Relaxed structures from a DFT study of O at the Σ9 (114)[1-10] symmetric tilt grain boundary in fcc Ir

They can include metastable forms and reference structures, such as a clean host or a free molecule. Learned potentials proposed many of the starting structures, and made any amorphous part.

A periodic cell (199 Ir and 1 O atoms), relaxed in r2SCAN with the first 36 atoms held:
200
Lattice="10.8752 0 0 5.4376 11.5349 0 0 0 23.2829" pbc="T T T"
Ir 4.758 9.458 0.509
Ir 7.477 9.458 0.509
Ir 10.196 9.458 0.509
Ir 12.914 9.458 0.509
Ir 3.399 4.571 0.567
Ir 6.117 4.571 0.567
Ir 8.836 4.571 0.567
Ir 11.555 4.571 0.567
Ir 0.68 0.226 0.78
Ir 3.399 0.226 0.78
Ir 6.117 0.226 0.78
Ir 8.836 0.226 0.78
Ir 6.117 7.232 1.702
Ir 8.836 7.232 1.702
Ir 11.555 7.232 1.702
Ir 14.274 7.232 1.702
Ir 2.039 2.496 1.785
Ir 4.758 2.496 1.785
Ir 7.477 2.496 1.785
Ir 10.196 2.496 1.785
Ir 4.758 4.405 21.476
Ir 7.477 4.405 21.476
Ir 10.196 4.405 21.476
Ir 12.914 4.405 21.476
Ir 6.117 8.802 21.663
Ir 8.836 8.802 21.663
Ir 11.555 8.802 21.663
Ir 14.274 8.802 21.663
Ir 2.039 1.825 22.407
Ir 4.758 1.825 22.407
Ir 7.477 1.825 22.407
Ir 10.196 1.825 22.407
Ir 4.758 6.691 22.827
Ir 7.477 6.691 22.827
Ir 10.196 6.691 22.827
Ir 12.914 6.691 22.827
Ir 6.119 9.693 2.721
Ir 8.837 9.693 2.721
Ir 11.559 9.697 2.717
Ir 14.271 9.698 2.717
Ir 4.758 5.191 2.886
Ir 7.478 5.194 2.884
Ir 10.197 5.191 2.886
Ir 12.915 5.188 2.886
Ir 0.685 0.717 3.384
Ir 3.392 0.718 3.384
Ir 6.11 0.722 3.396
Ir 8.843 0.722 3.396
Ir 4.756 7.771 3.96
Ir 7.477 7.772 3.963
Ir 10.199 7.77 3.96
Ir 12.915 7.766 3.959
Ir 3.398 3.272 4.185
Ir 6.117 3.278 4.176
Ir 8.838 3.278 4.177
Ir 11.558 3.272 4.185
Ir 7.478 10.38 4.892
Ir 10.197 10.375 4.881
Ir 12.915 10.382 4.888
Ir 15.633 10.375 4.881
Ir 3.395 5.839 5.21
Ir 6.118 5.85 5.211
Ir 11.559 5.839 5.211
Ir 8.836 5.85 5.211
Ir 2.041 1.37 5.626
Ir 4.758 1.367 5.627
Ir 7.478 1.376 5.6
Ir 10.199 1.367 5.629
Ir 6.106 8.436 6.218
Ir 8.849 8.436 6.218
Ir 11.56 8.444 6.208
Ir 14.27 8.444 6.208
Ir 2.039 3.884 6.49
Ir 4.75 3.898 6.467
Ir 7.476 3.896 6.45
Ir 10.203 3.898 6.468
Ir 6.118 10.988 7.129
Ir 8.838 10.988 7.129
Ir 11.556 10.976 7.128
Ir 14.275 10.976 7.127
Ir 4.748 6.512 7.498
Ir 7.478 6.546 7.501
Ir 10.207 6.511 7.498
Ir 12.915 6.516 7.504
Ir 3.385 1.985 7.944
Ir 6.119 1.96 7.878
Ir 8.836 1.959 7.878
Ir 11.57 1.986 7.944
Ir 4.755 9.056 8.517
Ir 7.477 9.059 8.517
Ir 10.2 9.057 8.517
Ir 12.914 9.051 8.513
Ir 6.122 4.586 8.623
Ir 8.831 4.586 8.624
Ir 3.373 4.557 8.664
Ir 11.582 4.556 8.665
Ir 2.04 0.091 9.328
Ir 4.752 0.118 9.43
Ir 7.48 0.096 9.423
Ir 10.205 0.117 9.431
Ir 3.397 7.15 9.843
Ir 6.115 7.146 9.838
Ir 8.839 7.147 9.838
Ir 11.558 7.15 9.843
Ir 7.477 2.728 10.006
Ir 4.807 2.757 9.984
Ir 10.148 2.756 9.985
Ir 6.112 9.713 10.774
Ir 8.844 9.714 10.774
Ir 11.556 9.726 10.765
Ir 14.276 9.725 10.766
O 2.041 1.184 11.09
Ir 6.125 4.849 11.171
Ir 8.831 4.85 11.171
Ir 3.393 4.856 11.159
Ir 11.562 4.857 11.16
Ir 6.117 2.113 12.145
Ir 8.837 2.113 12.145
Ir 11.483 2.25 12.117
Ir 3.47 2.254 12.117
Ir 4.758 6.936 12.222
Ir 10.198 6.936 12.223
Ir 12.915 6.942 12.214
Ir 7.478 6.967 12.211
Ir 10.2 11.335 12.403
Ir 12.916 11.339 12.401
Ir 15.632 11.334 12.404
Ir 7.479 11.167 12.533
Ir 2.04 4.309 13.321
Ir 4.751 4.309 13.326
Ir 7.478 4.314 13.344
Ir 10.205 4.309 13.325
Ir 6.106 9 13.439
Ir 8.85 8.998 13.44
Ir 11.56 9.04 13.434
Ir 14.271 9.035 13.438
Ir 2.039 1.813 14.323
Ir 4.745 1.822 14.331
Ir 10.208 1.822 14.331
Ir 7.477 1.839 14.355
Ir 3.399 6.346 14.528
Ir 11.556 6.346 14.528
Ir 6.126 6.359 14.534
Ir 8.829 6.358 14.535
Ir 10.198 10.815 15.021
Ir 12.915 10.816 15.014
Ir 15.633 10.815 15.021
Ir 7.478 10.819 15.071
Ir 3.397 3.759 15.588
Ir 6.116 3.761 15.594
Ir 8.838 3.761 15.594
Ir 11.557 3.759 15.588
Ir 4.753 8.267 15.823
Ir 7.477 8.271 15.845
Ir 10.201 8.266 15.824
Ir 12.915 8.264 15.819
Ir 0.68 1.157 16.525
Ir 3.398 1.157 16.525
Ir 6.112 1.159 16.511
Ir 8.842 1.16 16.512
Ir 4.756 5.685 16.844
Ir 7.477 5.683 16.842
Ir 10.198 5.685 16.844
Ir 12.915 5.687 16.843
Ir 6.114 10.165 17.272
Ir 8.84 10.165 17.271
Ir 11.557 10.171 17.262
Ir 14.273 10.17 17.262
Ir 2.039 3.092 17.844
Ir 4.756 3.092 17.843
Ir 7.477 3.088 17.843
Ir 10.198 3.092 17.844
Ir 6.115 7.633 18.102
Ir 8.838 7.633 18.102
Ir 11.556 7.637 18.099
Ir 14.272 7.637 18.098
Ir 2.039 0.563 18.777
Ir 4.758 0.563 18.771
Ir 7.477 0.564 18.779
Ir 10.195 0.563 18.77
Ir 3.399 5.012 19.13
Ir 6.118 5.013 19.131
Ir 8.836 5.013 19.131
Ir 11.555 5.012 19.13
Ir 4.754 9.578 19.546
Ir 7.477 9.577 19.546
Ir 10.2 9.578 19.546
Ir 12.915 9.578 19.541
Ir 3.398 2.488 20.158
Ir 6.117 2.49 20.156
Ir 8.835 2.49 20.156
Ir 11.554 2.488 20.157
Ir 4.755 6.953 20.278
Ir 7.476 6.954 20.279
Ir 10.197 6.954 20.278
Ir 12.914 6.953 20.279
Ir 6.118 11.438 21.082
Ir 8.836 11.438 21.081
Ir 11.556 11.439 21.076
Ir 14.273 11.439 21.076

A periodic cell (200 Ir and 1 O atoms), relaxed in r2SCAN with the first 36 atoms held:
201
Lattice="10.8752 0 0 5.4376 11.5349 0 0 0 23.2829" pbc="T T T"
Ir 4.758 9.458 0.509
Ir 7.477 9.458 0.509
Ir 10.196 9.458 0.509
Ir 12.914 9.458 0.509
Ir 3.399 4.571 0.567
Ir 6.117 4.571 0.567
Ir 8.836 4.571 0.567
Ir 11.555 4.571 0.567
Ir 0.68 0.226 0.78
Ir 3.399 0.226 0.78
Ir 6.117 0.226 0.78
Ir 8.836 0.226 0.78
Ir 6.117 7.232 1.702
Ir 8.836 7.232 1.702
Ir 11.555 7.232 1.702
Ir 14.274 7.232 1.702
Ir 2.039 2.496 1.785
Ir 4.758 2.496 1.785
Ir 7.477 2.496 1.785
Ir 10.196 2.496 1.785
Ir 4.758 4.405 21.476
Ir 7.477 4.405 21.476
Ir 10.196 4.405 21.476
Ir 12.914 4.405 21.476
Ir 6.117 8.802 21.663
Ir 8.836 8.802 21.663
Ir 11.555 8.802 21.663
Ir 14.274 8.802 21.663
Ir 2.039 1.825 22.407
Ir 4.758 1.825 22.407
Ir 7.477 1.825 22.407
Ir 10.196 1.825 22.407
Ir 4.758 6.691 22.827
Ir 7.477 6.691 22.827
Ir 10.196 6.691 22.827
Ir 12.914 6.691 22.827
Ir 6.119 9.698 2.716
Ir 8.836 9.699 2.717
Ir 11.558 9.698 2.714
Ir 14.273 9.698 2.714
Ir 4.759 5.194 2.881
Ir 7.478 5.194 2.88
Ir 10.196 5.194 2.88
Ir 12.915 5.192 2.879
Ir 0.68 0.722 3.379
Ir 3.398 0.723 3.379
Ir 6.117 0.722 3.38
Ir 8.835 0.722 3.38
Ir 4.76 7.775 3.958
Ir 7.477 7.775 3.956
Ir 10.195 7.775 3.958
Ir 12.915 7.772 3.956
Ir 3.4 3.277 4.173
Ir 6.118 3.276 4.173
Ir 8.838 3.275 4.173
Ir 11.556 3.277 4.173
Ir 7.478 10.393 4.879
Ir 10.201 10.388 4.871
Ir 12.915 10.387 4.881
Ir 15.63 10.387 4.871
Ir 3.4 5.849 5.201
Ir 11.555 5.85 5.201
Ir 6.12 5.85 5.203
Ir 8.835 5.85 5.203
Ir 2.041 1.38 5.612
Ir 4.76 1.373 5.614
Ir 7.479 1.373 5.609
Ir 10.197 1.373 5.614
Ir 6.12 8.461 6.199
Ir 8.836 8.461 6.199
Ir 11.556 8.455 6.201
Ir 14.274 8.455 6.201
Ir 2.039 3.905 6.448
Ir 4.761 3.903 6.448
Ir 7.476 3.895 6.449
Ir 10.192 3.903 6.449
Ir 6.116 10.986 7.12
Ir 8.841 10.987 7.12
Ir 11.558 10.976 7.125
Ir 14.274 10.976 7.123
Ir 4.763 6.543 7.482
Ir 7.478 6.544 7.487
Ir 10.193 6.544 7.482
Ir 12.915 6.546 7.483
Ir 3.407 1.974 7.885
Ir 6.121 1.954 7.89
Ir 8.834 1.954 7.89
Ir 11.547 1.973 7.885
Ir 7.478 9.047 8.506
Ir 4.758 9.06 8.513
Ir 10.198 9.06 8.513
Ir 12.915 9.059 8.514
Ir 3.408 4.613 8.613
Ir 6.122 4.597 8.622
Ir 8.833 4.596 8.622
Ir 11.546 4.612 8.613
Ir 2.041 0.034 9.336
Ir 4.761 0.101 9.434
Ir 7.48 0.101 9.432
Ir 10.198 0.101 9.434
Ir 6.119 7.134 9.829
Ir 8.837 7.134 9.829
Ir 3.402 7.155 9.834
Ir 11.553 7.156 9.835
Ir 7.477 2.744 10.003
Ir 4.769 2.756 9.99
Ir 10.186 2.756 9.99
Ir 2.039 2.873 9.978
Ir 6.111 9.687 10.789
Ir 8.847 9.687 10.789
Ir 11.555 9.725 10.771
Ir 14.279 9.725 10.772
O 2.042 0.988 11.203
Ir 6.124 4.847 11.178
Ir 8.832 4.848 11.178
Ir 3.408 4.888 11.176
Ir 11.548 4.889 11.176
Ir 6.133 2.105 12.147
Ir 8.823 2.104 12.147
Ir 3.477 2.256 12.179
Ir 11.478 2.254 12.179
Ir 4.765 6.962 12.218
Ir 7.478 6.958 12.205
Ir 10.191 6.963 12.219
Ir 12.915 6.985 12.212
Ir 10.193 11.331 12.422
Ir 12.917 11.325 12.414
Ir 15.641 11.329 12.424
Ir 7.479 11.038 12.609
Ir 4.753 4.303 13.342
Ir 10.203 4.303 13.341
Ir 2.04 4.325 13.354
Ir 7.479 4.309 13.35
Ir 11.557 9.041 13.442
Ir 14.274 9.037 13.446
Ir 6.102 8.957 13.51
Ir 8.854 8.955 13.513
Ir 2.04 1.794 14.332
Ir 4.762 1.815 14.356
Ir 7.477 1.831 14.362
Ir 10.192 1.816 14.357
Ir 3.401 6.351 14.529
Ir 6.123 6.353 14.538
Ir 8.832 6.352 14.539
Ir 11.555 6.351 14.529
Ir 10.2 10.812 15.036
Ir 12.916 10.813 15.027
Ir 15.631 10.812 15.037
Ir 7.478 10.824 15.124
Ir 3.397 3.751 15.599
Ir 6.117 3.758 15.602
Ir 8.836 3.758 15.603
Ir 11.557 3.751 15.599
Ir 4.753 8.262 15.837
Ir 10.202 8.262 15.838
Ir 12.915 8.26 15.83
Ir 7.477 8.267 15.866
Ir 0.677 1.156 16.543
Ir 3.402 1.156 16.543
Ir 6.12 1.152 16.535
Ir 8.834 1.152 16.535
Ir 4.756 5.681 16.847
Ir 7.477 5.681 16.848
Ir 10.199 5.682 16.847
Ir 12.915 5.683 16.845
Ir 6.11 10.162 17.292
Ir 8.844 10.163 17.292
Ir 11.557 10.163 17.273
Ir 14.272 10.163 17.274
Ir 2.039 3.09 17.853
Ir 4.758 3.089 17.852
Ir 7.477 3.088 17.851
Ir 10.196 3.089 17.852
Ir 6.112 7.628 18.112
Ir 8.841 7.629 18.112
Ir 11.557 7.631 18.106
Ir 14.271 7.631 18.106
Ir 2.04 0.562 18.789
Ir 4.76 0.561 18.785
Ir 7.477 0.561 18.79
Ir 10.194 0.561 18.785
Ir 3.399 5.011 19.13
Ir 6.118 5.013 19.134
Ir 8.835 5.013 19.134
Ir 11.555 5.012 19.13
Ir 12.915 9.575 19.547
Ir 4.753 9.576 19.554
Ir 7.477 9.577 19.553
Ir 10.202 9.575 19.554
Ir 3.397 2.488 20.163
Ir 6.117 2.49 20.163
Ir 8.835 2.491 20.163
Ir 11.554 2.488 20.162
Ir 4.754 6.95 20.284
Ir 10.198 6.95 20.284
Ir 12.914 6.946 20.286
Ir 7.476 6.953 20.284
Ir 6.117 11.436 21.089
Ir 8.837 11.436 21.09
Ir 11.555 11.436 21.084
Ir 14.274 11.436 21.084

A periodic cell (200 Ir and 1 O atoms), relaxed in r2SCAN with the first 36 atoms held:
201
Lattice="10.8752 0 0 5.4376 11.5349 0 0 0 23.2829" pbc="T T T"
Ir 4.758 9.458 0.509
Ir 7.477 9.458 0.509
Ir 10.196 9.458 0.509
Ir 12.914 9.458 0.509
Ir 3.399 4.571 0.567
Ir 6.117 4.571 0.567
Ir 8.836 4.571 0.567
Ir 11.555 4.571 0.567
Ir 0.68 0.226 0.78
Ir 3.399 0.226 0.78
Ir 6.117 0.226 0.78
Ir 8.836 0.226 0.78
Ir 6.117 7.232 1.702
Ir 8.836 7.232 1.702
Ir 11.555 7.232 1.702
Ir 14.274 7.232 1.702
Ir 2.039 2.496 1.785
Ir 4.758 2.496 1.785
Ir 7.477 2.496 1.785
Ir 10.196 2.496 1.785
Ir 4.758 4.405 21.476
Ir 7.477 4.405 21.476
Ir 10.196 4.405 21.476
Ir 12.914 4.405 21.476
Ir 6.117 8.802 21.663
Ir 8.836 8.802 21.663
Ir 11.555 8.802 21.663
Ir 14.274 8.802 21.663
Ir 2.039 1.825 22.407
Ir 4.758 1.825 22.407
Ir 7.477 1.825 22.407
Ir 10.196 1.825 22.407
Ir 4.758 6.691 22.827
Ir 7.477 6.691 22.827
Ir 10.196 6.691 22.827
Ir 12.914 6.691 22.827
Ir 6.118 9.699 2.703
Ir 8.838 9.699 2.713
Ir 11.556 9.7 2.716
Ir 14.273 9.699 2.713
Ir 4.76 5.191 2.873
Ir 7.475 5.19 2.873
Ir 10.194 5.196 2.877
Ir 12.916 5.196 2.877
Ir 0.679 0.721 3.382
Ir 3.4 0.722 3.378
Ir 6.117 0.723 3.378
Ir 8.834 0.722 3.378
Ir 4.757 7.781 3.961
Ir 7.478 7.781 3.96
Ir 10.195 7.779 3.956
Ir 12.916 7.779 3.955
Ir 3.399 3.278 4.171
Ir 6.118 3.279 4.175
Ir 8.837 3.278 4.171
Ir 11.556 3.277 4.167
Ir 7.467 10.381 4.864
Ir 10.191 10.385 4.877
Ir 12.92 10.386 4.877
Ir 15.645 10.382 4.864
Ir 3.401 5.85 5.191
Ir 8.834 5.85 5.191
Ir 6.118 5.85 5.196
Ir 11.555 5.859 5.184
Ir 2.039 1.374 5.607
Ir 4.763 1.38 5.607
Ir 7.474 1.379 5.608
Ir 10.198 1.374 5.607
Ir 6.118 8.448 6.21
Ir 8.837 8.455 6.208
Ir 11.556 8.456 6.206
Ir 14.274 8.455 6.208
Ir 2.033 3.91 6.439
Ir 4.754 3.91 6.448
Ir 7.48 3.91 6.448
Ir 10.201 3.91 6.439
Ir 6.118 10.971 7.116
Ir 8.821 10.979 7.103
Ir 11.556 10.976 7.114
Ir 14.291 10.98 7.103
Ir 4.757 6.528 7.479
Ir 7.479 6.528 7.48
Ir 10.198 6.522 7.47
Ir 12.914 6.522 7.47
Ir 3.381 1.993 7.866
Ir 6.118 1.988 7.884
Ir 8.854 1.994 7.866
Ir 11.555 1.964 7.887
Ir 4.755 9.055 8.52
Ir 7.481 9.055 8.521
Ir 10.197 9.058 8.526
Ir 12.914 9.059 8.526
Ir 3.396 4.59 8.631
Ir 6.117 4.592 8.633
Ir 8.838 4.59 8.632
Ir 11.555 4.573 8.621
Ir 4.612 0.163 9.287
Ir 7.627 0.163 9.289
Ir 2.019 0.104 9.415
Ir 10.221 0.104 9.417
Ir 11.555 7.019 9.747
Ir 3.412 7.131 9.814
Ir 6.118 7.14 9.829
Ir 8.824 7.131 9.814
Ir 2.038 2.741 10.022
Ir 4.749 2.746 10.018
Ir 7.487 2.746 10.018
Ir 10.197 2.742 10.022
O 11.556 11.201 10.436
Ir 6.119 9.731 10.767
Ir 8.85 9.719 10.781
Ir 14.264 9.719 10.781
Ir 11.557 9.256 11.041
Ir 11.556 4.826 11.193
Ir 3.396 4.863 11.191
Ir 6.118 4.852 11.19
Ir 8.841 4.864 11.192
Ir 3.411 2.044 12.145
Ir 8.825 2.046 12.146
Ir 6.118 2.13 12.169
Ir 11.555 2.071 12.153
Ir 4.755 6.976 12.202
Ir 7.481 6.978 12.201
Ir 10.214 7.045 12.165
Ir 12.899 7.047 12.165
Ir 7.48 11.299 12.439
Ir 15.635 11.299 12.437
Ir 10.198 11.279 12.594
Ir 12.917 11.277 12.595
Ir 2.041 4.282 13.343
Ir 4.751 4.302 13.348
Ir 7.486 4.301 13.348
Ir 10.197 4.283 13.343
Ir 6.118 9.036 13.439
Ir 8.82 9.028 13.476
Ir 14.293 9.027 13.478
Ir 11.556 8.975 13.643
Ir 2.039 1.826 14.366
Ir 4.755 1.826 14.37
Ir 7.479 1.826 14.37
Ir 10.195 1.826 14.366
Ir 3.396 6.346 14.504
Ir 6.119 6.343 14.521
Ir 8.84 6.345 14.505
Ir 11.556 6.324 14.529
Ir 7.472 10.813 15.045
Ir 15.64 10.814 15.046
Ir 10.187 10.807 15.096
Ir 12.925 10.808 15.097
Ir 3.396 3.757 15.604
Ir 6.117 3.752 15.602
Ir 8.839 3.757 15.604
Ir 11.555 3.758 15.605
Ir 4.759 8.253 15.831
Ir 7.476 8.253 15.832
Ir 10.188 8.247 15.862
Ir 12.922 8.246 15.863
Ir 0.68 1.15 16.544
Ir 3.391 1.157 16.551
Ir 6.117 1.159 16.554
Ir 8.843 1.157 16.551
Ir 4.757 5.687 16.839
Ir 7.479 5.686 16.84
Ir 10.195 5.687 16.846
Ir 12.916 5.687 16.846
Ir 6.118 10.155 17.277
Ir 8.83 10.16 17.287
Ir 11.556 10.165 17.293
Ir 14.281 10.16 17.288
Ir 2.036 3.091 17.86
Ir 4.757 3.091 17.86
Ir 7.478 3.091 17.86
Ir 10.199 3.091 17.86
Ir 6.117 7.628 18.109
Ir 8.829 7.627 18.118
Ir 11.554 7.63 18.118
Ir 14.28 7.627 18.117
Ir 2.037 0.557 18.789
Ir 4.756 0.561 18.792
Ir 7.478 0.56 18.791
Ir 10.197 0.558 18.788
Ir 3.397 5.016 19.128
Ir 6.117 5.015 19.124
Ir 8.837 5.015 19.127
Ir 11.555 5.013 19.136
Ir 4.761 9.574 19.555
Ir 7.474 9.575 19.556
Ir 10.192 9.577 19.557
Ir 12.918 9.577 19.557
Ir 3.398 2.49 20.164
Ir 6.116 2.489 20.165
Ir 8.835 2.49 20.164
Ir 11.554 2.488 20.166
Ir 4.761 6.945 20.29
Ir 7.473 6.944 20.29
Ir 10.193 6.951 20.286
Ir 12.916 6.951 20.285
Ir 6.117 11.435 21.088
Ir 8.835 11.435 21.09
Ir 11.555 11.435 21.091
Ir 14.275 11.435 21.089

A periodic cell (200 Ir and 1 O atoms), relaxed in r2SCAN with the first 36 atoms held:
201
Lattice="10.8752 0 0 5.4376 11.5349 0 0 0 23.2829" pbc="T T T"
Ir 4.758 9.458 0.509
Ir 7.477 9.458 0.509
Ir 10.196 9.458 0.509
Ir 12.914 9.458 0.509
Ir 3.399 4.571 0.567
Ir 6.117 4.571 0.567
Ir 8.836 4.571 0.567
Ir 11.555 4.571 0.567
Ir 0.68 0.226 0.78
Ir 3.399 0.226 0.78
Ir 6.117 0.226 0.78
Ir 8.836 0.226 0.78
Ir 6.117 7.232 1.702
Ir 8.836 7.232 1.702
Ir 11.555 7.232 1.702
Ir 14.274 7.232 1.702
Ir 2.039 2.496 1.785
Ir 4.758 2.496 1.785
Ir 7.477 2.496 1.785
Ir 10.196 2.496 1.785
Ir 4.758 4.405 21.476
Ir 7.477 4.405 21.476
Ir 10.196 4.405 21.476
Ir 12.914 4.405 21.476
Ir 6.117 8.802 21.663
Ir 8.836 8.802 21.663
Ir 11.555 8.802 21.663
Ir 14.274 8.802 21.663
Ir 2.039 1.825 22.407
Ir 4.758 1.825 22.407
Ir 7.477 1.825 22.407
Ir 10.196 1.825 22.407
Ir 4.758 6.691 22.827
Ir 7.477 6.691 22.827
Ir 10.196 6.691 22.827
Ir 12.914 6.691 22.827
Ir 6.118 9.691 2.719
Ir 8.838 9.691 2.717
Ir 11.556 9.691 2.716
Ir 14.273 9.691 2.717
Ir 4.759 5.184 2.876
Ir 7.477 5.184 2.876
Ir 10.196 5.183 2.875
Ir 12.915 5.182 2.875
Ir 0.679 0.715 3.38
Ir 3.396 0.714 3.382
Ir 6.117 0.714 3.383
Ir 8.837 0.714 3.382
Ir 4.759 7.763 3.956
Ir 7.477 7.762 3.956
Ir 10.196 7.762 3.953
Ir 12.915 7.762 3.954
Ir 3.399 3.267 4.177
Ir 6.119 3.265 4.176
Ir 8.838 3.267 4.178
Ir 11.556 3.267 4.178
Ir 7.478 10.378 4.879
Ir 10.196 10.376 4.882
Ir 12.915 10.375 4.882
Ir 15.634 10.378 4.879
Ir 3.399 5.833 5.194
Ir 6.118 5.832 5.194
Ir 8.837 5.833 5.194
Ir 11.556 5.833 5.193
Ir 2.039 1.365 5.618
Ir 4.761 1.361 5.615
Ir 7.476 1.361 5.615
Ir 10.199 1.365 5.617
Ir 6.119 8.439 6.201
Ir 8.836 8.437 6.198
Ir 11.556 8.437 6.196
Ir 14.276 8.437 6.198
Ir 2.038 3.887 6.455
Ir 4.758 3.883 6.454
Ir 7.476 3.883 6.454
Ir 10.197 3.887 6.456
Ir 6.119 10.96 7.125
Ir 8.839 10.96 7.121
Ir 11.556 10.961 7.129
Ir 14.275 10.96 7.122
Ir 4.758 6.507 7.467
Ir 7.479 6.506 7.467
Ir 10.195 6.516 7.47
Ir 12.917 6.516 7.47
Ir 3.403 1.939 7.899
Ir 6.118 1.94 7.905
Ir 8.833 1.938 7.899
Ir 11.556 1.946 7.918
Ir 4.759 9.03 8.515
Ir 7.477 9.03 8.515
Ir 10.193 9.04 8.498
Ir 12.918 9.04 8.498
Ir 3.401 4.576 8.626
Ir 6.117 4.571 8.63
Ir 8.834 4.576 8.626
Ir 11.555 4.591 8.63
Ir 2.051 0.061 9.368
Ir 4.76 0.081 9.437
Ir 7.481 0.081 9.438
Ir 10.19 0.06 9.37
Ir 3.396 7.097 9.803
Ir 6.118 7.066 9.786
Ir 8.841 7.098 9.802
Ir 11.556 7.139 9.794
Ir 4.756 2.732 10.019
Ir 7.48 2.732 10.019
Ir 2.059 2.754 10.006
Ir 10.176 2.753 10.006
Ir 6.12 9.555 10.782
Ir 8.863 9.646 10.759
Ir 14.252 9.645 10.759
Ir 11.557 9.685 10.754
Ir 3.407 4.846 11.185
Ir 6.119 4.837 11.192
Ir 8.829 4.847 11.186
Ir 11.556 4.914 11.181
O 0.681 0.634 11.735
Ir 3.404 2.06 12.147
Ir 6.118 2.053 12.149
Ir 8.831 2.057 12.147
Ir 11.555 2.515 12.206
Ir 4.765 7.008 12.175
Ir 7.471 7.01 12.173
Ir 10.188 6.986 12.196
Ir 12.923 6.985 12.196
Ir 10.212 11.289 12.407
Ir 12.902 11.289 12.407
Ir 7.611 11.149 12.5
Ir 15.503 11.147 12.5
Ir 4.756 4.32 13.354
Ir 7.481 4.32 13.354
Ir 10.179 4.388 13.377
Ir 12.932 4.388 13.377
Ir 6.119 8.994 13.519
Ir 8.862 9.005 13.495
Ir 11.556 9.042 13.455
Ir 14.251 9.004 13.495
Ir 2.037 1.84 14.349
Ir 10.198 1.841 14.349
Ir 4.755 1.85 14.365
Ir 7.48 1.851 14.365
Ir 3.417 6.389 14.533
Ir 6.118 6.362 14.518
Ir 8.819 6.389 14.532
Ir 11.556 6.385 14.535
Ir 10.205 10.829 15.037
Ir 12.907 10.829 15.037
Ir 7.481 10.83 15.061
Ir 15.632 10.829 15.061
Ir 3.404 3.776 15.61
Ir 6.117 3.769 15.607
Ir 8.83 3.776 15.61
Ir 11.555 3.768 15.608
Ir 10.194 8.274 15.843
Ir 12.916 8.274 15.842
Ir 4.765 8.281 15.86
Ir 7.47 8.281 15.86
Ir 0.68 1.172 16.533
Ir 3.401 1.171 16.536
Ir 6.118 1.161 16.537
Ir 8.835 1.172 16.537
Ir 4.758 5.699 16.843
Ir 7.479 5.7 16.842
Ir 10.196 5.703 16.845
Ir 12.915 5.702 16.845
Ir 6.118 10.181 17.282
Ir 8.838 10.184 17.284
Ir 11.556 10.175 17.276
Ir 14.274 10.183 17.284
Ir 2.04 3.1 17.857
Ir 4.76 3.099 17.857
Ir 7.476 3.099 17.857
Ir 10.196 3.1 17.857
Ir 6.117 7.642 18.113
Ir 8.839 7.645 18.113
Ir 11.555 7.645 18.113
Ir 14.271 7.645 18.113
Ir 2.038 0.571 18.784
Ir 4.758 0.57 18.785
Ir 7.477 0.57 18.785
Ir 10.196 0.571 18.784
Ir 3.4 5.022 19.13
Ir 6.118 5.021 19.133
Ir 8.835 5.021 19.13
Ir 11.555 5.02 19.128
Ir 4.756 9.586 19.555
Ir 7.479 9.586 19.555
Ir 10.197 9.584 19.551
Ir 12.914 9.584 19.551
Ir 3.398 2.495 20.163
Ir 6.116 2.494 20.166
Ir 8.835 2.495 20.163
Ir 11.554 2.492 20.163
Ir 4.756 6.956 20.284
Ir 7.477 6.956 20.284
Ir 10.196 6.952 20.286
Ir 12.913 6.952 20.286
Ir 6.118 11.439 21.09
Ir 8.836 11.44 21.086
Ir 11.555 11.439 21.083
Ir 14.274 11.44 21.086
